Relaxed structures: F-43m SiC(110) on Pnma BaCeO3(001)

4 cells of SiC(110) on 1 of BaCeO3(001), with [1-10] along [100]; the film is strained by +0.9% and +0.7% in the plane and −0.1% along its normal. The learned potential PET-MAD placed the film on the substrate, for up to three pairs of terminations. DFT then relaxed up to 6 Å on each side of the interface, with the rest of the substrate held and the rest of the film rigid, and the same atoms of each slab alone.

The interface (12 Ba, 48 C, 12 Ce, 36 O and 48 Si atoms), relaxed in r2SCAN+rVV10:
156
Lattice="6.2092 0 0 0 8.7649 0 0 0 50.4" pbc="T T F"
O 4.169 4.437 7.22
O 4.169 8.705 7.218
O 0.321 2.191 7.616
Ba 2.969 2.19 7.948
Ba 2.92 6.574 8.047
Ce 6.001 0.055 8.085
Ce 6.003 4.326 8.084
O 0.187 6.574 8.231
O 1.745 0.226 9.439
O 1.742 4.152 9.44
O 4.987 0.353 9.968
O 4.986 4.032 9.969
O 3.32 6.574 10.666
Ba 0.192 2.193 11.192
Ce 3.11 4.386 11.172
Ba 6.097 6.573 11.183
Ce 3.11 8.762 11.173
O 2.97 2.192 11.665
O 1.368 4.756 12.573
O 1.368 8.392 12.573
O 4.472 4.756 12.936
O 4.472 8.392 12.936
O 6.108 2.191 13.817
Ce 0 0 14.312
Ce 0 4.383 14.312
Ba 2.965 6.574 14.271
Ba 3.244 2.191 14.354
O 0.101 6.574 14.808
O 1.737 0.373 15.689
O 1.737 4.009 15.689
O 4.842 0.373 16.052
O 4.842 4.009 16.052
O 3.206 6.574 16.933
Ce 3.105 0 17.429
Ba 0.14 2.191 17.387
Ce 3.105 4.383 17.429
Ba 6.07 6.574 17.47
O 3.003 2.191 17.924
O 1.368 4.756 18.805
O 1.368 8.392 18.805
O 4.472 4.756 19.168
O 4.472 8.392 19.168
O 6.081 2.191 20.194
Ce 6.208 4.411 20.537
Ba 2.971 6.585 20.525
Ce 6.204 8.736 20.538
Ba 3.191 2.218 20.613
O 0.16 6.576 20.875
O 1.817 0.253 21.882
O 1.841 4.213 21.863
O 4.949 0.011 22.429
O 4.964 4.333 22.425
O 3.036 6.591 23.189
O 3.304 2.219 23.357
Ce 3.09 0.053 23.644
Ba 0.065 2.149 23.571
Ce 3.096 4.418 23.639
Ba 0.066 6.535 23.588
O 1.161 4.12 24.811
O 1.156 8.514 24.811
Si 1.174 0.389 26.349
Si 1.179 4.769 26.345
C 2.757 5.742 26.348
C 2.751 1.352 26.364
C 5.843 1.406 26.365
C 5.844 5.78 26.375
Si 4.314 0.563 26.681
Si 4.314 4.944 26.682
Si 2.734 2.513 27.823
Si 5.862 2.523 27.844
C 1.194 3.594 27.834
Si 2.735 6.897 27.82
Si 5.862 6.903 27.846
C 1.192 7.974 27.834
C 4.299 3.577 27.898
C 4.301 7.959 27.897
Si 1.196 0.319 29.394
Si 4.297 0.335 29.448
C 2.743 1.421 29.407
C 5.855 1.419 29.412
Si 1.196 4.701 29.394
Si 4.297 4.717 29.448
C 2.743 5.804 29.403
C 5.855 5.801 29.414
Si 2.739 2.511 30.943
Si 5.858 2.511 30.945
C 1.194 3.608 30.942
Si 2.739 6.894 30.942
Si 5.858 6.893 30.946
C 1.194 7.99 30.942
C 4.298 3.597 30.956
C 4.298 7.98 30.956
Si 1.194 0.323 32.484
Si 4.298 0.323 32.484
C 2.746 1.414 32.484
C 5.851 1.414 32.484
Si 1.194 4.705 32.484
Si 4.298 4.705 32.484
C 2.746 5.797 32.484
C 5.851 5.797 32.484
Si 2.746 2.514 34.021
Si 5.851 2.514 34.021
C 1.194 3.605 34.021
C 4.299 3.605 34.021
Si 2.746 6.897 34.021
Si 5.851 6.897 34.021
C 1.194 7.988 34.021
C 4.299 7.988 34.021
Si 1.194 0.323 35.557
Si 4.298 0.323 35.557
C 2.746 1.414 35.557
C 5.851 1.414 35.557
Si 1.194 4.705 35.557
Si 4.298 4.705 35.557
C 2.746 5.797 35.557
C 5.851 5.797 35.557
Si 2.746 2.514 37.093
Si 5.851 2.514 37.093
C 1.194 3.605 37.094
C 4.299 3.605 37.094
Si 2.746 6.897 37.093
Si 5.851 6.897 37.093
C 1.194 7.988 37.094
C 4.299 7.988 37.094
Si 1.193 0.32 38.628
Si 4.298 0.32 38.628
C 2.745 1.41 38.625
C 5.85 1.41 38.625
Si 1.193 4.703 38.628
Si 4.298 4.703 38.628
C 2.745 5.792 38.625
C 5.85 5.792 38.625
Si 2.745 2.517 40.139
Si 5.85 2.517 40.139
Si 2.745 6.9 40.139
Si 5.85 6.9 40.139
C 1.193 3.609 40.165
C 4.297 3.609 40.165
C 1.193 7.992 40.165
C 4.297 7.992 40.165
Si 1.193 0.322 41.743
Si 4.297 0.322 41.743
C 2.745 1.385 41.711
C 5.85 1.385 41.711
Si 1.193 4.704 41.743
Si 4.297 4.704 41.743
C 2.745 5.767 41.711
C 5.85 5.767 41.711
Si 2.744 2.739 42.969
Si 5.848 2.739 42.969
Si 2.744 7.121 42.969
Si 5.848 7.121 42.969
C 1.193 3.554 43.197
C 4.298 3.554 43.197
C 1.193 7.936 43.197
C 4.298 7.936 43.197

The strained slab of F-43m SiC(110) alone (48 C and 48 Si atoms), relaxed in r2SCAN+rVV10:
96
Lattice="6.2092 0 0 0 8.7649 0 0 0 30.24" pbc="T T F"
C 2.731 1.384 6.697
C 5.836 1.384 6.696
C 2.731 5.767 6.696
C 5.835 5.766 6.696
Si 1.179 0.545 6.915
Si 4.284 0.545 6.915
Si 1.179 4.927 6.915
Si 4.283 4.927 6.914
Si 2.732 2.526 8.153
Si 5.836 2.526 8.152
C 1.179 3.591 8.19
C 4.284 3.591 8.189
Si 2.731 6.909 8.153
Si 5.836 6.908 8.152
C 1.178 7.974 8.19
C 4.284 7.973 8.19
C 2.731 1.44 9.742
C 5.835 1.439 9.741
C 2.731 5.821 9.741
C 5.835 5.822 9.742
Si 1.179 0.347 9.756
Si 4.283 0.346 9.756
Si 1.178 4.729 9.756
Si 4.283 4.729 9.756
Si 2.731 2.526 11.276
Si 5.836 2.526 11.275
C 1.179 3.618 11.28
C 4.284 3.618 11.28
Si 2.731 6.908 11.275
Si 5.836 6.908 11.276
C 1.179 8 11.28
C 4.284 8 11.28
Si 1.179 0.339 12.816
Si 4.284 0.339 12.816
C 2.732 1.43 12.816
C 5.837 1.43 12.816
Si 1.179 4.721 12.816
Si 4.284 4.721 12.816
C 2.732 5.812 12.816
C 5.837 5.812 12.816
Si 2.732 2.53 14.352
Si 5.836 2.53 14.352
C 1.18 3.621 14.352
C 4.284 3.621 14.352
Si 2.732 6.912 14.352
Si 5.836 6.912 14.352
C 1.18 8.004 14.352
C 4.284 8.004 14.352
Si 1.179 0.339 15.889
Si 4.284 0.339 15.889
C 2.732 1.43 15.889
C 5.837 1.43 15.889
Si 1.179 4.721 15.889
Si 4.284 4.721 15.889
C 2.732 5.812 15.889
C 5.837 5.812 15.889
Si 2.732 2.53 17.425
Si 5.836 2.53 17.425
C 1.18 3.621 17.425
C 4.284 3.621 17.425
Si 2.732 6.912 17.425
Si 5.836 6.912 17.425
C 1.18 8.004 17.425
C 4.284 8.004 17.425
Si 1.179 0.336 18.959
Si 4.283 0.336 18.959
C 2.731 1.425 18.957
C 5.835 1.425 18.957
Si 1.179 4.719 18.959
Si 4.283 4.719 18.959
C 2.731 5.808 18.957
C 5.835 5.808 18.957
Si 2.73 2.533 20.471
Si 5.835 2.533 20.471
C 1.178 3.625 20.496
C 4.283 3.625 20.496
Si 2.73 6.915 20.471
Si 5.835 6.915 20.471
C 1.178 8.008 20.496
C 4.283 8.008 20.496
C 2.731 1.4 22.043
C 5.835 1.4 22.043
C 2.731 5.783 22.043
C 5.835 5.783 22.043
Si 1.178 0.337 22.074
Si 4.283 0.337 22.074
Si 1.178 4.72 22.074
Si 4.283 4.72 22.074
Si 2.729 2.755 23.3
Si 5.834 2.755 23.3
Si 2.729 7.137 23.3
Si 5.834 7.137 23.3
C 1.178 3.57 23.529
C 4.283 3.57 23.529
C 1.178 7.952 23.529
C 4.283 7.952 23.529

The interface (12 Ba, 48 C, 12 Ce, 36 O and 48 Si atoms), relaxed in r2SCAN+rVV10:
156
Lattice="6.2092 0 0 0 8.7649 0 0 0 50.4" pbc="T T F"
O 2.03 4.409 7.121
O 4.265 8.608 7.232
O 5.993 2.202 7.774
Ce 6.077 0.022 8.133
Ba 3.218 2.223 8.054
Ce 0.231 4.331 8.076
Ba 3.081 6.569 8.163
O 0.172 6.567 8.452
O 1.827 0.322 9.38
O 4.578 4.16 9.581
O 1.424 3.908 9.814
O 5.026 0.201 10.041
O 3.132 6.577 10.775
Ce 3.095 0.003 11.221
Ba 0.049 2.192 11.219
Ce 3.088 4.376 11.235
Ba 6.092 6.571 11.235
O 3.117 2.177 11.72
O 1.368 4.756 12.62
O 1.368 8.392 12.62
O 4.472 4.756 12.983
O 4.472 8.392 12.983
O 6.108 2.191 13.863
Ba 2.965 6.574 14.318
Ce 0 0 14.359
Ba 3.244 2.191 14.4
Ce 0 4.383 14.359
O 0.101 6.574 14.855
O 1.737 0.373 15.736
O 1.737 4.009 15.736
O 4.842 0.373 16.099
O 4.842 4.009 16.099
O 3.206 6.574 16.98
Ba 0.14 2.191 17.434
Ce 3.105 0 17.476
Ce 3.105 4.383 17.476
Ba 6.07 6.574 17.517
O 3.003 2.191 17.971
O 1.368 4.756 18.852
O 1.368 8.392 18.852
O 4.472 4.756 19.215
O 4.472 8.392 19.215
O 0.074 2.195 20.233
Ce 6.155 4.416 20.594
Ba 3.03 6.565 20.59
Ce 0.018 8.74 20.592
Ba 3.158 2.157 20.66
O 6.114 6.586 20.942
O 1.892 0.008 21.852
O 4.464 4.096 22.036
O 5.003 0.276 22.512
O 1.283 4.482 22.451
O 3.416 6.607 23.251
O 2.776 2.217 23.383
Ce 3.119 0.064 23.668
Ba 0.081 2.208 23.722
Ce 3.118 4.428 23.693
Ba 6.148 6.548 23.686
O 1.369 8.319 24.93
O 4.877 3.946 24.953
C 3.098 1.186 26.419
C 3.156 5.581 26.415
Si 1.506 0.231 26.453
C 6.204 1.264 26.484
Si 4.745 4.621 26.469
C 0.052 5.644 26.492
Si 4.673 0.409 26.741
Si 1.583 4.796 26.746
Si 0.002 2.377 27.946
Si 3.135 2.36 27.895
C 4.675 3.448 27.945
Si 3.119 6.747 27.898
Si 0.045 6.761 27.948
C 1.578 7.833 27.942
C 1.574 3.421 27.962
C 4.683 7.804 27.963
Si 1.581 0.175 29.485
Si 4.68 0.185 29.528
C 0.026 1.27 29.505
C 3.129 1.274 29.485
Si 1.574 4.567 29.529
Si 4.673 4.557 29.488
C 0.019 5.652 29.507
C 3.125 5.657 29.485
Si 0.021 2.363 31.034
Si 3.131 2.363 31.026
C 1.576 3.451 31.039
C 4.679 3.458 31.031
Si 0.025 6.746 31.035
Si 3.124 6.746 31.027
C 1.576 7.841 31.03
C 4.678 7.834 31.039
Si 1.575 0.175 32.57
Si 4.679 0.175 32.57
C 0.023 1.266 32.571
C 3.127 1.266 32.571
Si 1.575 4.558 32.57
Si 4.679 4.558 32.57
C 0.023 5.649 32.571
C 3.127 5.649 32.571
Si 0.022 2.366 34.107
Si 3.127 2.366 34.107
C 1.575 3.457 34.107
C 4.68 3.457 34.107
Si 0.022 6.749 34.107
Si 3.127 6.749 34.107
C 1.575 7.84 34.107
C 4.68 7.84 34.107
Si 1.575 0.175 35.643
Si 4.679 0.175 35.643
C 0.023 1.266 35.643
C 3.127 1.266 35.643
Si 1.575 4.558 35.643
Si 4.679 4.558 35.643
C 0.023 5.649 35.643
C 3.127 5.649 35.643
Si 0.022 2.366 37.18
Si 3.127 2.366 37.18
C 1.575 3.457 37.18
C 4.68 3.457 37.18
Si 0.022 6.749 37.18
Si 3.127 6.749 37.18
C 1.575 7.84 37.18
C 4.68 7.84 37.18
Si 1.574 0.172 38.714
Si 4.679 0.172 38.714
C 0.022 1.262 38.712
C 3.126 1.262 38.712
Si 1.574 4.555 38.714
Si 4.679 4.555 38.714
C 0.022 5.644 38.712
C 3.126 5.644 38.712
Si 0.021 2.369 40.225
Si 3.126 2.369 40.225
Si 0.021 6.752 40.225
Si 3.126 6.752 40.225
C 1.573 3.461 40.251
C 4.678 3.461 40.251
C 1.573 7.844 40.251
C 4.678 7.844 40.251
Si 1.574 0.174 41.829
Si 4.678 0.174 41.829
C 0.021 1.237 41.797
C 3.126 1.237 41.797
Si 1.574 4.556 41.829
Si 4.678 4.556 41.829
C 0.021 5.619 41.797
C 3.126 5.619 41.797
Si 0.02 2.591 43.055
Si 3.125 2.591 43.055
Si 0.02 6.973 43.055
Si 3.125 6.973 43.055
C 1.574 3.406 43.283
C 4.678 3.406 43.283
C 1.574 7.789 43.283
C 4.678 7.789 43.283

The interface (12 Ba, 48 C, 12 Ce, 36 O and 48 Si atoms), relaxed in r2SCAN+rVV10:
156
Lattice="6.2092 0 0 0 8.7649 0 0 0 50.4" pbc="T T F"
O 2.114 4.449 7.177
O 2.113 8.697 7.174
O 5.881 2.192 7.604
Ce 0.283 0.072 8.046
Ce 0.283 4.31 8.047
Ba 3.34 6.573 8.041
Ba 3.258 2.191 8.101
O 6.104 6.575 8.27
O 4.644 0.202 9.622
O 4.643 4.18 9.623
O 1.418 0.55 9.795
O 1.416 3.826 9.793
O 2.903 6.573 10.64
Ce 3.075 0.004 11.2
Ba 6.104 2.191 11.179
Ce 3.073 4.38 11.199
Ba 6.164 6.576 11.154
O 3.244 2.191 11.704
O 1.368 4.756 12.593
O 1.368 8.392 12.593
O 4.472 4.756 12.956
O 4.472 8.392 12.956
O 6.108 2.191 13.837
Ce 0 0 14.332
Ce 0 4.383 14.332
Ba 2.965 6.574 14.291
Ba 3.244 2.191 14.374
O 0.101 6.574 14.828
O 1.737 0.373 15.709
O 1.737 4.009 15.709
O 4.842 0.373 16.072
O 4.842 4.009 16.072
O 3.206 6.574 16.953
Ce 3.105 0 17.449
Ba 0.14 2.191 17.407
Ce 3.105 4.383 17.449
Ba 6.07 6.574 17.49
O 3.003 2.191 17.945
O 1.368 4.756 18.826
O 1.368 8.392 18.826
O 4.472 4.756 19.188
O 4.472 8.392 19.188
O 0.153 2.19 20.205
Ce 6.184 4.409 20.549
Ba 3.051 6.578 20.598
Ce 6.183 8.74 20.554
Ba 3.091 2.227 20.684
O 6.058 6.58 20.913
O 4.556 0.404 22.084
O 4.556 4.083 22.077
O 1.475 4.41 22.244
O 1.468 8.731 22.275
O 3.334 6.59 23.238
O 2.817 2.229 23.463
Ba 0.049 2.143 23.583
Ba 6.188 6.511 23.606
Ce 3.201 0.068 23.714
Ce 3.197 4.412 23.711
O 5.17 8.495 24.849
O 5.158 4.086 24.86
Si 5.153 0.357 26.39
C 3.574 1.318 26.409
C 0.484 1.372 26.409
Si 5.145 4.734 26.392
C 0.481 5.746 26.411
C 3.566 5.709 26.394
Si 2.011 0.53 26.732
Si 2.01 4.91 26.731
Si 0.463 2.489 27.889
Si 3.591 2.478 27.869
C 2.026 3.543 27.945
C 5.131 3.56 27.88
Si 0.463 6.869 27.888
Si 3.59 6.862 27.866
C 2.024 7.924 27.943
C 5.133 7.94 27.877
Si 5.129 0.284 29.439
Si 5.129 4.667 29.44
C 3.582 5.77 29.449
Si 2.027 0.299 29.494
C 0.47 1.384 29.456
C 3.581 1.386 29.451
Si 2.028 4.683 29.495
C 0.47 5.766 29.456
Si 0.467 2.476 30.989
Si 3.586 2.476 30.988
C 2.026 3.562 31.001
C 5.13 3.573 30.987
Si 0.467 6.858 30.99
Si 3.586 6.859 30.987
C 2.027 7.945 31.001
C 5.131 7.955 30.986
Si 2.027 0.289 32.529
Si 5.131 0.289 32.529
C 0.475 1.38 32.529
C 3.579 1.38 32.529
Si 2.027 4.671 32.529
Si 5.131 4.671 32.529
C 0.475 5.762 32.529
C 3.579 5.762 32.529
Si 0.474 2.48 34.065
Si 3.579 2.48 34.065
C 2.027 3.571 34.065
C 5.132 3.571 34.065
Si 0.474 6.862 34.065
Si 3.579 6.862 34.065
C 2.027 7.954 34.065
C 5.132 7.954 34.065
Si 2.027 0.289 35.602
Si 5.131 0.289 35.602
C 0.475 1.38 35.602
C 3.579 1.38 35.602
Si 2.027 4.671 35.602
Si 5.131 4.671 35.602
C 0.475 5.762 35.602
C 3.579 5.762 35.602
Si 0.474 2.48 37.138
Si 3.579 2.48 37.138
C 2.027 3.571 37.138
C 5.132 3.571 37.138
Si 0.474 6.862 37.138
Si 3.579 6.862 37.138
C 2.027 7.954 37.138
C 5.132 7.954 37.138
Si 2.026 0.286 38.672
Si 5.131 0.286 38.672
C 0.474 1.375 38.67
C 3.578 1.375 38.67
Si 2.026 4.669 38.672
Si 5.131 4.669 38.672
C 0.474 5.758 38.67
C 3.578 5.758 38.67
Si 0.473 2.483 40.184
Si 3.578 2.483 40.184
C 2.026 3.575 40.209
C 5.13 3.575 40.209
Si 0.473 6.865 40.184
Si 3.578 6.865 40.184
C 2.026 7.957 40.209
C 5.13 7.957 40.209
Si 2.026 0.287 41.787
Si 5.13 0.287 41.787
C 0.473 1.35 41.756
C 3.578 1.35 41.756
Si 2.026 4.67 41.787
Si 5.13 4.67 41.787
C 0.473 5.733 41.756
C 3.578 5.733 41.756
Si 0.472 2.705 43.014
Si 3.577 2.705 43.014
Si 0.472 7.087 43.014
Si 3.577 7.087 43.014
C 2.026 3.52 43.242
C 5.13 3.52 43.242
C 2.026 7.902 43.242
C 5.13 7.902 43.242
